Relaxed structures: Fm-3m YN(100) on Pnma NdScO3(101)

5 cells of YN(100) on 1 of NdScO3(101), with [031] along [010]; the film is strained by +4.0% and +3.6% in the plane and −1.5% along its normal. The learned potential PET-MAD placed the film on the substrate, for up to three pairs of terminations. DFT then relaxed up to 6 Å on each side of the interface, with the rest of the substrate held and the rest of the film rigid, and the same atoms of each slab alone.

The interface (50 N, 20 Nd, 60 O, 20 Sc and 50 Y atoms), relaxed in r2SCAN+rVV10:
200
Lattice="8.0038 0 0 0 8.0393 0 0 0 57.6" pbc="T T F"
O 2.001 2.743 7.149
Nd 2 4.778 7.991
Nd 2.001 0.82 8.184
O 0.358 6.884 8.297
O 3.641 6.89 8.297
O 4.557 3.765 8.45
O 7.451 3.767 8.451
Nd 6.003 1.866 8.617
Nd 6.003 5.589 8.605
O 6.004 7.78 9.789
O 0.377 1.428 9.893
O 3.632 1.429 9.891
O 2.002 4.022 10.149
Sc 4.01 7.438 10.292
Sc 7.997 7.436 10.291
Sc 0.011 3.464 10.42
Sc 3.993 3.466 10.422
O 6.003 2.838 10.692
O 4.476 5.459 10.787
O 7.541 5.458 10.794
O 2.002 7.269 10.874
Nd 2.002 1.309 12.155
Nd 2.001 5.334 12.263
O 0.427 3.095 12.438
O 3.574 3.099 12.437
O 4.396 7.883 12.414
O 7.612 7.884 12.414
Nd 6.006 5.758 12.574
Nd 6.005 1.596 12.682
O 6.003 3.797 13.861
O 0.458 5.544 14.044
O 3.544 5.544 14.044
O 2.001 0.112 14.183
Sc 0 3.544 14.459
Sc 4.002 3.544 14.459
Sc 0 7.564 14.459
Sc 4.002 7.564 14.459
O 6.003 6.976 14.735
O 4.459 1.544 14.874
O 7.546 1.544 14.874
O 2.001 3.291 15.057
Nd 2.001 5.455 16.179
Nd 2.001 1.319 16.301
O 4.459 4.039 16.461
O 7.546 4.039 16.461
O 0.458 7.228 16.473
O 3.544 7.228 16.473
Nd 6.003 1.908 16.634
Nd 6.003 5.811 16.755
O 6.003 7.975 17.877
O 0.458 1.683 18.06
O 3.544 1.683 18.06
O 2.001 4.29 18.199
Sc 0 3.703 18.475
Sc 4.002 3.703 18.475
Sc 0 7.722 18.475
Sc 4.002 7.722 18.475
O 6.003 3.115 18.751
O 4.459 5.723 18.89
O 7.546 5.723 18.89
O 2.001 7.47 19.073
Nd 2.001 1.594 20.196
Nd 2.001 5.497 20.317
O 4.459 0.178 20.477
O 7.546 0.178 20.477
O 0.458 3.366 20.49
O 3.544 3.366 20.49
Nd 6.003 6.086 20.65
Nd 6.003 1.95 20.771
O 5.991 4.128 21.843
O 0.461 5.849 22.105
O 3.562 5.892 22.113
O 2.022 0.449 22.224
Sc 4.007 3.857 22.451
Sc 7.976 3.851 22.47
Sc 0.03 7.848 22.505
Sc 4.016 7.92 22.51
O 4.531 1.891 22.813
O 7.556 1.818 22.878
O 1.976 3.634 22.947
O 6.03 7.27 22.918
Nd 2.13 5.731 24.19
Nd 1.955 1.769 24.369
O 7.29 4.079 24.43
O 4.25 4.312 24.478
O 0.679 7.532 24.503
Nd 6.006 2.044 24.607
O 3.631 7.869 24.552
Nd 5.908 5.911 24.934
O 1.771 4.067 25.774
O 0.226 1.726 25.962
O 6.147 0.064 26.242
Sc 7.875 3.667 26.393
Sc 0.197 7.751 26.411
Sc 4.165 0.163 26.538
O 3.167 1.895 26.468
Sc 3.592 4.021 26.528
O 5.705 3.483 26.615
O 7.765 5.763 26.626
O 3.864 6.157 26.624
Y 2.083 1.883 28.616
N 1.032 7.677 28.59
N 4.422 0.688 28.81
N 7.861 3.049 28.779
Y 5.531 3.561 28.839
N 3.167 4.143 28.77
Y 0.426 5.315 28.818
Y 6.666 0.143 28.903
Y 3.805 6.446 28.904
N 6.076 5.91 29.079
N 2.108 1.858 31.15
N 6.884 0.302 31.184
Y 4.451 1.067 31.173
Y 7.745 2.672 31.159
N 5.356 3.418 31.224
Y 2.904 4.236 31.18
N 0.536 5.172 31.207
N 3.611 6.629 31.242
Y 1.316 7.52 31.193
Y 6.138 5.854 31.298
Y 6.908 0.256 33.6
N 4.507 1.06 33.6
Y 2.105 1.863 33.6
N 7.708 2.667 33.6
Y 5.307 3.471 33.6
N 2.906 4.275 33.6
Y 0.505 5.079 33.6
N 6.107 5.883 33.6
Y 3.706 6.687 33.6
N 1.305 7.491 33.6
N 6.908 0.256 36.006
Y 4.507 1.06 36.006
N 2.105 1.863 36.006
Y 7.708 2.667 36.006
N 5.307 3.471 36.006
Y 2.906 4.275 36.006
N 0.505 5.079 36.006
Y 6.107 5.883 36.006
N 3.706 6.687 36.006
Y 1.305 7.491 36.006
Y 6.908 0.256 38.413
N 4.507 1.06 38.413
Y 2.105 1.863 38.413
N 7.708 2.667 38.413
Y 5.307 3.471 38.413
N 2.906 4.275 38.413
Y 0.505 5.079 38.413
N 6.107 5.883 38.413
Y 3.706 6.687 38.413
N 1.305 7.491 38.413
N 6.908 0.256 40.819
Y 4.507 1.06 40.819
N 2.105 1.863 40.819
Y 7.708 2.667 40.819
N 5.307 3.471 40.819
Y 2.906 4.275 40.819
N 0.505 5.079 40.819
Y 6.107 5.883 40.819
N 3.706 6.687 40.819
Y 1.305 7.491 40.819
Y 6.908 0.256 43.225
N 4.507 1.06 43.225
Y 2.105 1.863 43.225
N 7.708 2.667 43.225
Y 5.307 3.471 43.225
N 2.906 4.275 43.225
Y 0.505 5.079 43.225
N 6.107 5.883 43.225
Y 3.706 6.687 43.225
N 1.305 7.491 43.225
N 6.908 0.256 45.632
Y 4.507 1.06 45.632
N 2.105 1.863 45.632
Y 7.708 2.667 45.632
N 5.307 3.471 45.632
Y 2.906 4.275 45.632
N 0.505 5.079 45.632
Y 6.107 5.883 45.632
N 3.706 6.687 45.632
Y 1.305 7.491 45.632
Y 6.912 0.256 48.047
Y 2.11 1.864 48.047
Y 5.311 3.472 48.047
Y 0.509 5.08 48.047
Y 3.71 6.688 48.047
N 4.501 1.056 48.063
N 7.702 2.664 48.063
N 2.9 4.272 48.063
N 6.101 5.88 48.063
N 1.299 7.488 48.063
N 6.902 0.251 50.35
N 2.1 1.859 50.35
N 5.301 3.466 50.35
N 0.499 5.074 50.35
N 3.7 6.682 50.35
Y 4.506 1.055 50.373
Y 7.708 2.663 50.373
Y 2.906 4.27 50.373
Y 6.107 5.878 50.373
Y 1.305 7.486 50.373

The strained slab of Fm-3m YN(100) alone (50 N and 50 Y atoms), relaxed in r2SCAN+rVV10:
100
Lattice="8.0038 0 0 0 8.0393 0 0 0 34.56" pbc="T T F"
Y 6.923 0.246 6.531
Y 2.12 1.849 6.531
Y 5.322 3.46 6.531
Y 0.52 5.069 6.531
Y 3.723 6.672 6.531
N 4.502 1.062 6.563
N 7.704 2.667 6.563
N 2.903 4.281 6.563
N 6.104 5.884 6.563
N 1.3 7.494 6.563
N 6.917 0.25 8.839
N 2.114 1.857 8.839
N 5.316 3.466 8.839
N 0.514 5.074 8.839
N 3.716 6.68 8.84
Y 4.517 1.05 8.859
Y 7.719 2.658 8.859
Y 2.917 4.267 8.859
Y 6.118 5.874 8.859
Y 1.315 7.482 8.859
Y 6.917 0.249 11.265
N 4.516 1.053 11.265
Y 2.115 1.857 11.265
N 7.718 2.661 11.265
Y 5.317 3.465 11.265
N 2.916 4.269 11.265
Y 0.514 5.073 11.265
N 6.117 5.877 11.265
Y 3.716 6.681 11.265
N 1.315 7.485 11.265
N 6.917 0.249 13.672
Y 4.516 1.053 13.672
N 2.115 1.857 13.672
Y 7.718 2.661 13.672
N 5.317 3.465 13.672
Y 2.916 4.269 13.672
N 0.514 5.073 13.672
Y 6.117 5.877 13.672
N 3.716 6.681 13.672
Y 1.315 7.485 13.672
Y 6.917 0.249 16.078
N 4.516 1.053 16.078
Y 2.115 1.857 16.078
N 7.718 2.661 16.078
Y 5.317 3.465 16.078
N 2.916 4.269 16.078
Y 0.514 5.073 16.078
N 6.117 5.877 16.078
Y 3.716 6.681 16.078
N 1.315 7.485 16.078
N 6.917 0.249 18.485
Y 4.516 1.053 18.485
N 2.115 1.857 18.485
Y 7.718 2.661 18.485
N 5.317 3.465 18.485
Y 2.916 4.269 18.485
N 0.514 5.073 18.485
Y 6.117 5.877 18.485
N 3.716 6.681 18.485
Y 1.315 7.485 18.485
Y 6.917 0.249 20.891
N 4.516 1.053 20.891
Y 2.115 1.857 20.891
N 7.718 2.661 20.891
Y 5.317 3.465 20.891
N 2.916 4.269 20.891
Y 0.514 5.073 20.891
N 6.117 5.877 20.891
Y 3.716 6.681 20.891
N 1.315 7.485 20.891
N 6.917 0.249 23.297
Y 4.516 1.053 23.297
N 2.115 1.857 23.297
Y 7.718 2.661 23.297
N 5.317 3.465 23.297
Y 2.916 4.269 23.297
N 0.514 5.073 23.297
Y 6.117 5.877 23.297
N 3.716 6.681 23.297
Y 1.315 7.485 23.297
Y 6.922 0.25 25.712
N 4.51 1.05 25.728
Y 2.119 1.858 25.712
N 7.712 2.658 25.728
Y 5.321 3.466 25.712
N 2.91 4.266 25.728
Y 0.519 5.073 25.712
N 6.111 5.874 25.728
Y 3.72 6.681 25.712
N 1.309 7.482 25.728
N 6.912 0.244 28.015
Y 4.516 1.048 28.038
N 2.11 1.852 28.015
Y 7.718 2.656 28.038
N 5.311 3.46 28.015
Y 2.915 4.264 28.038
N 0.509 5.068 28.015
Y 6.117 5.872 28.038
N 3.71 6.676 28.015
Y 1.315 7.48 28.038

The interface (50 N, 20 Nd, 60 O, 20 Sc and 50 Y atoms), relaxed in r2SCAN+rVV10:
200
Lattice="8.0038 0 0 0 8.0393 0 0 0 56" pbc="T T F"
O 4.148 5.357 6.647
O 7.839 5.355 6.646
O 1.999 7.581 6.699
Sc 4.019 7.372 6.8
Sc 7.984 7.371 6.801
Sc 0.087 3.422 6.9
Sc 3.914 3.421 6.899
O 4.236 1.444 7.034
O 7.769 1.445 7.035
O 2.002 3.339 7.299
O 6.001 7.408 7.356
Nd 2 1.162 8.598
Nd 2.007 5.432 8.644
Nd 6.003 1.415 8.782
O 4.529 3.627 8.754
O 7.473 3.625 8.754
Nd 6.007 5.596 8.832
O 0.376 7.106 8.812
O 3.625 7.113 8.811
O 6.002 7.638 10.303
O 0.458 1.384 10.425
O 3.542 1.385 10.425
O 1.999 3.93 10.462
Sc 4.042 3.382 10.791
Sc 7.962 3.381 10.79
Sc 4.024 7.441 10.834
Sc 7.981 7.438 10.834
O 6.002 2.809 11.08
O 4.396 5.413 11.174
O 7.61 5.412 11.174
O 2.001 7.152 11.408
Nd 2.001 1.277 12.53
Nd 2.001 5.18 12.652
O 0.458 3.05 12.824
O 3.544 3.05 12.824
O 4.459 7.9 12.812
O 7.546 7.9 12.812
Nd 6.003 5.769 12.984
Nd 6.003 1.633 13.106
O 6.003 3.797 14.228
O 0.458 5.544 14.411
O 3.544 5.544 14.411
O 2.001 0.112 14.55
Sc 0 3.544 14.826
Sc 4.002 3.544 14.826
Sc 0 7.564 14.826
Sc 4.002 7.564 14.826
O 6.003 6.976 15.102
O 4.459 1.544 15.241
O 7.546 1.544 15.241
O 2.001 3.291 15.424
Nd 2.001 5.455 16.547
Nd 2.001 1.319 16.668
O 4.459 4.039 16.828
O 7.546 4.039 16.828
O 0.458 7.228 16.841
O 3.544 7.228 16.841
Nd 6.003 1.908 17.001
Nd 6.003 5.811 17.122
O 6.003 7.975 18.245
O 0.458 1.683 18.428
O 3.544 1.683 18.428
O 2.001 4.29 18.567
Sc 0 3.703 18.843
Sc 4.002 3.703 18.843
Sc 0 7.722 18.843
Sc 4.002 7.722 18.843
O 6.003 3.115 19.119
O 4.459 5.723 19.258
O 7.546 5.723 19.258
O 2.001 7.47 19.441
Nd 1.98 1.592 20.52
Nd 2.013 5.511 20.668
O 4.409 0.212 20.822
O 7.604 0.249 20.808
O 0.44 3.394 20.87
O 3.542 3.381 20.889
Nd 6.021 5.964 21.043
Nd 6.016 1.912 21.174
O 0.369 5.837 22.298
O 3.591 5.808 22.442
O 2.023 0.419 22.505
O 5.981 4.026 22.468
Sc 0.059 3.892 22.85
Sc 3.976 7.83 22.773
Sc 3.91 3.813 22.907
O 5.982 7.352 22.925
Sc 0.004 7.835 22.866
O 7.639 1.897 23.288
O 4.33 1.825 23.359
O 1.966 3.551 23.588
Nd 2.111 1.322 24.618
O 0.675 7.508 24.704
Nd 1.908 5.551 24.849
Nd 6.116 2.636 24.915
O 3.443 7.387 24.937
O 7.582 4.696 25.032
O 4.346 4.31 25.108
Nd 5.692 6.396 25.055
O 6.019 0.553 25.587
N 2.019 4.938 27.432
Y 4.269 4.009 27.459
Y 7.619 5.337 27.533
Y 6.233 0.672 27.647
N 3.415 1.689 27.6
N 6.801 3.084 27.601
N 5.425 6.299 27.574
Y 2.791 7.392 27.566
N 0.588 0.157 27.765
Y 1.191 2.353 27.777
N 4.398 3.994 29.944
N 7.663 5.54 29.936
Y 5.22 6.365 29.929
N 2.86 7.192 29.927
N 6 0.753 30.026
Y 3.674 1.595 29.955
N 1.218 2.443 29.998
Y 6.777 3.168 29.98
Y 2.036 4.815 29.969
Y 0.44 7.93 29.999
Y 6.031 0.762 32.366
N 3.63 1.566 32.366
Y 1.229 2.37 32.366
N 6.832 3.174 32.366
Y 4.43 3.978 32.366
N 2.029 4.782 32.366
Y 7.632 5.586 32.366
N 5.231 6.39 32.366
Y 2.83 7.194 32.366
N 0.428 7.998 32.366
N 6.031 0.762 34.773
Y 3.63 1.566 34.773
N 1.229 2.37 34.773
Y 6.832 3.174 34.773
N 4.43 3.978 34.773
Y 2.029 4.782 34.773
N 7.632 5.586 34.773
Y 5.231 6.39 34.773
N 2.83 7.194 34.773
Y 0.428 7.998 34.773
Y 6.031 0.762 37.179
N 3.63 1.566 37.179
Y 1.229 2.37 37.179
N 6.832 3.174 37.179
Y 4.43 3.978 37.179
N 2.029 4.782 37.179
Y 7.632 5.586 37.179
N 5.231 6.39 37.179
Y 2.83 7.194 37.179
N 0.428 7.998 37.179
N 6.031 0.762 39.585
Y 3.63 1.566 39.585
N 1.229 2.37 39.585
Y 6.832 3.174 39.585
N 4.43 3.978 39.585
Y 2.029 4.782 39.585
N 7.632 5.586 39.585
Y 5.231 6.39 39.585
N 2.83 7.194 39.585
Y 0.428 7.998 39.585
Y 6.031 0.762 41.992
N 3.63 1.566 41.992
Y 1.229 2.37 41.992
N 6.832 3.174 41.992
Y 4.43 3.978 41.992
N 2.029 4.782 41.992
Y 7.632 5.586 41.992
N 5.231 6.39 41.992
Y 2.83 7.194 41.992
N 0.428 7.998 41.992
N 6.031 0.762 44.398
Y 3.63 1.566 44.398
N 1.229 2.37 44.398
Y 6.832 3.174 44.398
N 4.43 3.978 44.398
Y 2.029 4.782 44.398
N 7.632 5.586 44.398
Y 5.231 6.39 44.398
N 2.83 7.194 44.398
Y 0.428 7.998 44.398
Y 6.035 0.763 46.813
N 3.624 1.563 46.829
Y 1.233 2.371 46.813
N 6.826 3.171 46.829
Y 4.435 3.978 46.813
N 2.023 4.779 46.829
Y 7.636 5.586 46.813
N 5.225 6.387 46.829
Y 2.834 7.194 46.813
N 0.423 7.995 46.829
N 6.026 0.758 49.116
Y 3.63 1.562 49.139
N 1.223 2.365 49.116
Y 6.832 3.169 49.139
N 4.425 3.973 49.116
Y 2.029 4.777 49.139
N 7.626 5.581 49.116
Y 5.231 6.385 49.139
N 2.824 7.189 49.116
Y 0.428 7.993 49.139

The interface (50 N, 20 Nd, 60 O, 20 Sc and 50 Y atoms), relaxed in r2SCAN+rVV10:
200
Lattice="8.0038 0 0 0 8.0393 0 0 0 57.6" pbc="T T F"
O 4.573 3.626 6.809
O 7.425 3.628 6.809
Nd 6.005 1.806 7.093
Nd 6 5.289 7.164
O 6.003 7.574 7.888
O 0.049 1.425 8.505
O 3.952 1.425 8.506
Sc 0.08 3.462 8.736
Sc 3.921 3.46 8.74
O 2 3.775 8.931
Sc 4.037 7.547 8.935
Sc 7.968 7.547 8.935
O 4.387 5.516 9.095
O 7.62 5.517 9.095
O 6.003 3.201 9.157
O 2.001 7.362 9.315
Nd 2.002 1.492 10.574
Nd 2.002 5.354 10.662
O 4.498 7.816 10.837
O 7.508 7.817 10.837
O 0.301 3.073 10.903
O 3.701 3.075 10.903
Nd 6.005 1.749 11.028
Nd 6.005 5.652 10.985
O 6.003 3.802 12.385
O 0.458 5.544 12.467
O 3.544 5.544 12.467
O 2.001 0.112 12.606
Sc 0 3.544 12.882
Sc 4.002 3.544 12.882
Sc 0 7.564 12.882
Sc 4.002 7.564 12.882
O 6.003 6.976 13.159
O 4.459 1.544 13.298
O 7.546 1.544 13.298
O 2.001 3.291 13.481
Nd 2.001 5.455 14.603
Nd 2.001 1.319 14.724
O 4.459 4.039 14.884
O 7.546 4.039 14.884
O 0.458 7.228 14.897
O 3.544 7.228 14.897
Nd 6.003 1.908 15.057
Nd 6.003 5.811 15.178
O 6.003 7.975 16.301
O 0.458 1.683 16.484
O 3.544 1.683 16.484
O 2.001 4.29 16.623
Sc 0 3.703 16.899
Sc 4.002 3.703 16.899
Sc 0 7.722 16.899
Sc 4.002 7.722 16.899
O 6.003 3.115 17.175
O 4.459 5.723 17.314
O 7.546 5.723 17.314
O 2.001 7.47 17.497
Nd 2.001 1.594 18.619
Nd 2.001 5.497 18.741
O 4.459 0.178 18.901
O 7.546 0.178 18.901
O 0.458 3.366 18.913
O 3.544 3.366 18.913
Nd 6.003 6.086 19.074
Nd 6.003 1.95 19.195
O 6.003 4.114 20.317
O 0.458 5.861 20.5
O 3.544 5.861 20.5
O 2.001 0.429 20.639
Sc 0 3.861 20.915
Sc 4.002 3.861 20.915
Sc 0 7.881 20.915
Sc 4.002 7.881 20.915
O 6.003 7.293 21.192
O 4.455 1.856 21.335
O 7.566 1.851 21.353
O 2.003 3.594 21.435
Nd 1.999 1.694 22.742
Nd 2.009 5.662 22.66
O 4.352 4.404 22.851
O 7.685 4.4 22.878
O 3.439 7.651 22.932
O 0.503 7.555 22.968
Nd 5.993 2.111 23.106
Nd 6.03 6 23.244
O 6.012 0.141 24.397
O 0.409 1.903 24.522
O 3.647 1.956 24.596
O 1.993 4.29 24.579
Sc 3.975 7.946 24.82
O 6.005 3.612 24.858
Sc 7.933 3.914 24.948
Sc 4.091 4.07 24.933
Sc 0.024 7.967 24.857
O 4.21 6.057 25.106
O 7.832 6.013 25.332
O 2.017 7.925 25.929
Nd 2.208 2.169 26.512
Nd 1.825 5.682 26.573
O 0.528 3.595 26.898
O 3.489 4.057 26.91
N 2.836 2.052 29.025
Y 0.168 3.09 29.016
Y 3.844 4.6 29.015
N 1.168 5.654 29.036
N 7.551 0.659 29.132
Y 5.191 1.362 29.134
Y 6.829 6.342 29.087
N 4.445 7.051 29.142
N 6.006 3.843 29.224
Y 2.015 7.883 29.197
N 5.208 1.415 31.431
Y 2.776 2.283 31.419
N 0.425 3.082 31.446
N 3.591 4.615 31.447
Y 1.228 5.422 31.411
N 6.808 6.282 31.421
Y 7.603 0.64 31.462
Y 6.011 3.855 31.486
Y 4.418 7.046 31.461
N 2.002 7.875 31.452
N 7.608 0.633 33.849
Y 5.207 1.437 33.849
N 2.806 2.241 33.849
Y 0.405 3.045 33.849
N 6.008 3.849 33.849
Y 3.606 4.653 33.849
N 1.205 5.457 33.849
Y 6.808 6.26 33.849
N 4.407 7.064 33.849
Y 2.006 7.868 33.849
Y 7.608 0.633 36.255
N 5.207 1.437 36.255
Y 2.806 2.241 36.255
N 0.405 3.045 36.255
Y 6.008 3.849 36.255
N 3.606 4.653 36.255
Y 1.205 5.457 36.255
N 6.808 6.26 36.255
Y 4.407 7.064 36.255
N 2.006 7.868 36.255
N 7.608 0.633 38.662
Y 5.207 1.437 38.662
N 2.806 2.241 38.662
Y 0.405 3.045 38.662
N 6.008 3.849 38.662
Y 3.606 4.653 38.662
N 1.205 5.457 38.662
Y 6.808 6.26 38.662
N 4.407 7.064 38.662
Y 2.006 7.868 38.662
Y 7.608 0.633 41.068
N 5.207 1.437 41.068
Y 2.806 2.241 41.068
N 0.405 3.045 41.068
Y 6.008 3.849 41.068
N 3.606 4.653 41.068
Y 1.205 5.457 41.068
N 6.808 6.26 41.068
Y 4.407 7.064 41.068
N 2.006 7.868 41.068
N 7.608 0.633 43.475
Y 5.207 1.437 43.475
N 2.806 2.241 43.475
Y 0.405 3.045 43.475
N 6.008 3.849 43.475
Y 3.606 4.653 43.475
N 1.205 5.457 43.475
Y 6.808 6.26 43.475
N 4.407 7.064 43.475
Y 2.006 7.868 43.475
Y 7.608 0.633 45.881
N 5.207 1.437 45.881
Y 2.806 2.241 45.881
N 0.405 3.045 45.881
Y 6.008 3.849 45.881
N 3.606 4.653 45.881
Y 1.205 5.457 45.881
N 6.808 6.26 45.881
Y 4.407 7.064 45.881
N 2.006 7.868 45.881
N 7.603 0.63 48.312
Y 5.211 1.437 48.296
N 2.8 2.238 48.312
Y 0.409 3.045 48.296
N 6.002 3.846 48.312
Y 3.611 4.653 48.296
N 1.199 5.453 48.312
Y 6.812 6.261 48.296
N 4.401 7.061 48.312
Y 2.01 7.869 48.296
Y 7.608 0.628 50.622
N 5.202 1.432 50.599
Y 2.806 2.236 50.622
N 0.399 3.04 50.599
Y 6.008 3.844 50.622
N 3.601 4.648 50.599
Y 1.205 5.452 50.622
N 6.802 6.256 50.599
Y 4.407 7.059 50.622
N 2 7.864 50.599
